Relaxed crystal structures

Y2O3 (Ia-3), no spin, relaxed in r2SCAN+rVV10:
{"group": "Ia-3", "cell": {"a": 10.589}, "sites": [["Y", "8b", 0.25, 0.25, 0.25], ["Y", "24d", 0.9676, 0, 0.25], ["O", "48e", 0.3909, 0.1518, 0.3798]]}

HoY3O6 (Ia-3), relaxed in r2SCAN+rVV10:
{"group": "Ia-3", "cell": {"a": 10.57}, "sites": [["Ho", "8b", 0.25, 0.25, 0.25], ["Y", "24d", 0.9672, 0, 0.25], ["O", "48e", 0.3904, 0.1525, 0.3796]]}
